Relaxed structures from a DFT study of the reaction O-H* + HfCl4 → O-HfCl3* + HCl (first ligand exchange) on TiN(111), with a full layer of O in the places of the next N, and H on one O in three

They can include metastable forms and reference structures, such as a clean host or a free molecule. Learned potentials proposed many of the starting structures, and made any amorphous part.

A slab (Cl3H3HfN36O24Ti48), relaxed in r2SCAN+rVV10 with the first 48 atoms held:
115
Lattice="10.3475 0 0 -5.1737 8.9612 0 0 0 27.5" pbc="T T F"
O 1.725 0 6
O 6.898 0 6
O -0.862 1.494 6
O 4.312 1.494 6
O 1.725 2.987 6
O 6.898 2.987 6
O -0.862 4.481 6
O 4.312 4.481 6
O -3.449 5.974 6
O 1.725 5.974 6
O -0.862 7.468 6
O 4.312 7.468 6
Ti 3.449 0 6.95
Ti 8.623 0 6.95
Ti 0.862 1.494 6.95
Ti 6.036 1.494 6.95
Ti -1.725 2.987 6.95
Ti 3.449 2.987 6.95
Ti 0.862 4.481 6.95
Ti 6.036 4.481 6.95
Ti -1.725 5.974 6.95
Ti 3.449 5.974 6.95
Ti -4.312 7.468 6.95
Ti 0.862 7.468 6.95
N 0 0 8.17
N 5.174 0 8.17
N 2.587 1.494 8.17
N 7.761 1.494 8.17
N 0 2.987 8.17
N 5.174 2.987 8.17
N -2.587 4.481 8.17
N 2.587 4.481 8.17
N 0 5.974 8.17
N 5.174 5.974 8.17
N -2.587 7.468 8.17
N 2.587 7.468 8.17
Ti 1.725 0 9.389
Ti 6.898 0 9.389
Ti -0.862 1.494 9.389
Ti 4.312 1.494 9.389
Ti 1.725 2.987 9.389
Ti 6.898 2.987 9.389
Ti -0.862 4.481 9.389
Ti 4.312 4.481 9.389
Ti -3.449 5.974 9.389
Ti 1.725 5.974 9.389
Ti -0.862 7.468 9.389
Ti 4.312 7.468 9.389
N 0.858 1.495 10.615
N 6.034 1.496 10.617
N -1.721 2.983 10.616
N 3.457 2.984 10.611
N 0.861 4.478 10.608
N 6.037 4.476 10.614
N -1.73 5.979 10.611
N 3.45 5.977 10.608
N -4.308 7.467 10.616
N 0.865 7.469 10.608
N -1.729 8.959 10.615
N 3.448 8.959 10.61
Ti 2.581 1.5 11.842
Ti 7.758 1.491 11.845
Ti 0.011 3.006 11.848
Ti -2.58 4.478 11.843
Ti 2.591 4.467 11.813
Ti -0.012 5.972 11.811
Ti 5.163 5.967 11.837
Ti 2.59 7.47 11.838
Ti 0 8.947 11.836
Ti 5.173 8.957 11.844
Ti 5.175 2.989 11.851
Ti -2.586 7.468 11.851
N 1.728 5.978 13.028
N 6.912 0 13.058
N 4.309 1.518 13.075
N 9.479 1.481 13.082
N 1.715 2.972 13.053
N 6.885 2.989 13.076
N -0.871 4.465 13.052
N 4.316 4.469 13.07
N -3.428 5.984 13.076
N -0.875 7.465 13.068
N 4.305 7.479 13.058
N -3.44 8.95 13.076
Ti 0.874 4.502 14.157
Ti 3.505 5.967 14.218
Ti 0.828 7.512 14.216
Ti 3.476 0.088 14.263
Ti 0.879 1.421 14.269
Ti 6.071 1.433 14.261
Ti 3.358 3.027 14.264
Ti 8.553 2.965 14.269
Ti 6.098 4.547 14.263
Ti -1.645 5.914 14.265
Ti 5.967 7.467 14.262
Ti 3.436 8.936 14.325
O 5.162 0.001 15.233
O 5.182 5.966 15.234
O 2.577 1.509 15.257
O 7.754 1.482 15.26
O -0.001 2.985 15.339
O -2.567 4.48 15.257
O 5.168 8.95 15.26
O 5.165 3.001 15.389
O 2.522 4.577 15.356
O 0.116 5.967 15.357
O 2.515 7.345 15.377
O -2.569 7.466 15.389
H 0.095 3.152 16.312
H 5.161 3.012 16.355
H -2.549 7.468 16.355
Hf 1.734 5.994 16.901
Cl 0.652 4.124 17.992
Cl 3.75 5.879 18.09
Cl 0.634 7.688 18.091
